Relaxed crystal structures

Cs2Co2O5 (Pmma), relaxed in r2SCAN+U:
{"group": "Pmma", "cell": {"a": 5.811, "b": 8.479, "c": 7.021}, "sites": [["Cs", "2e", 0.25, 0, 0.6712], ["Cs", "2f", 0.25, 0.5, 0.7007], ["Co", "4k", 0.25, 0.2118, 0.1288], ["O", "4g", 0, 0.2772, 0], ["O", "2e", 0.25, 0, 0.124], ["O", "4k", 0.25, 0.2716, 0.3606]]}

Cs3Co2O5 (P21/m), relaxed in r2SCAN+U:
{"group": "P2_1/m", "cell": {"a": 6.966, "b": 6.029, "c": 10.456, "beta": 109.22}, "sites": [["Cs", "2e", 0.6937, 0.25, 0.0022], ["Cs", "2e", 0.9183, 0.25, 0.3796], ["Cs", "2e", 0.5312, 0.25, 0.6191], ["Co", "2e", 0.2525, 0.25, 0.1746], ["Co", "2e", 0.0591, 0.25, 0.8276], ["O", "2e", 0.2491, 0.25, 0.9973], ["O", "2e", 0.4734, 0.25, 0.3137], ["O", "2e", 0.1693, 0.25, 0.6994], ["O", "4f", 0.0929, 0.9967, 0.1892]]}

Rb3Co2O5 (P21/m), relaxed in r2SCAN+U:
{"group": "P2_1/m", "cell": {"a": 6.701, "b": 5.885, "c": 9.954, "beta": 108.79}, "sites": [["Rb", "2e", 0.7131, 0.25, 0.0058], ["Rb", "2e", 0.9218, 0.25, 0.3796], ["Rb", "2e", 0.536, 0.25, 0.6222], ["Co", "2e", 0.2687, 0.25, 0.1768], ["Co", "2e", 0.0662, 0.25, 0.8218], ["O", "2e", 0.2789, 0.25, 0.9935], ["O", "2e", 0.487, 0.25, 0.3283], ["O", "2e", 0.158, 0.25, 0.6763], ["O", "4f", 0.0917, 0.9987, 0.1861]]}

Ba2Co2O5 (Pmma), relaxed in r2SCAN+U:
{"group": "Pmma", "cell": {"a": 5.852, "b": 8.261, "c": 6.071}, "sites": [["Ba", "2e", 0.25, 0, 0.723], ["Ba", "2f", 0.25, 0.5, 0.7413], ["Co", "4k", 0.25, 0.231, 0.1824], ["O", "4g", 0, 0.2878, 0], ["O", "2e", 0.25, 0, 0.1699], ["O", "4k", 0.25, 0.2686, 0.4635]]}

BaCoO3 (Pbcm), relaxed in r2SCAN+U:
{"group": "Pbcm", "cell": {"a": 5.01, "b": 11.009, "c": 5.544}, "sites": [["Ba", "4d", 0.9136, 0.3912, 0.25], ["Co", "4d", 0.4575, 0.1557, 0.25], ["O", "4d", 0.1069, 0.1457, 0.25], ["O", "4d", 0.6036, 0.0129, 0.25], ["O", "4c", 0.5742, 0.25, 0]]}

Rb2CoO3 (C2/m), relaxed in r2SCAN+U:
{"group": "C2/m", "cell": {"a": 12.136, "b": 5.843, "c": 6.626, "beta": 92.81}, "sites": [["Rb", "4i", 0.0764, 0, 0.7455], ["Rb", "4i", 0.3688, 0, 0.6823], ["Co", "4i", 0.2662, 0, 0.1648], ["O", "4e", 0.25, 0.25, 0], ["O", "4i", 0.1635, 0, 0.3425], ["O", "4i", 0.4007, 0, 0.2698]]}

Rb2CoO3 (Cmme), relaxed in HSE06:
{"group": "Cmme", "cell": {"a": 5.865, "b": 12.405, "c": 6.693}, "sites": [["Rb", "8m", 0, 0.1006, 0.2784], ["Co", "4g", 0, 0.25, 0.836], ["O", "4e", 0.25, 0.25, 0], ["O", "8m", 0, 0.1312, 0.6991]]}

Cs3Co2O5 (C2/m), relaxed in r2SCAN+U:
{"group": "C2/m", "cell": {"a": 19.937, "b": 6.033, "c": 6.909, "beta": 92.73}, "sites": [["Cs", "4i", 0.239, 0, 0.6889], ["Cs", "4i", 0.4286, 0, 0.7049], ["Cs", "4i", 0.054, 0, 0.7475], ["Co", "4i", 0.3435, 0, 0.1463], ["Co", "4i", 0.1717, 0, 0.1644], ["O", "4i", 0.26, 0, 0.2508], ["O", "4i", 0.4202, 0, 0.2758], ["O", "4i", 0.1183, 0, 0.3596], ["O", "8j", 0.3435, 0.2563, -0.0191]]}
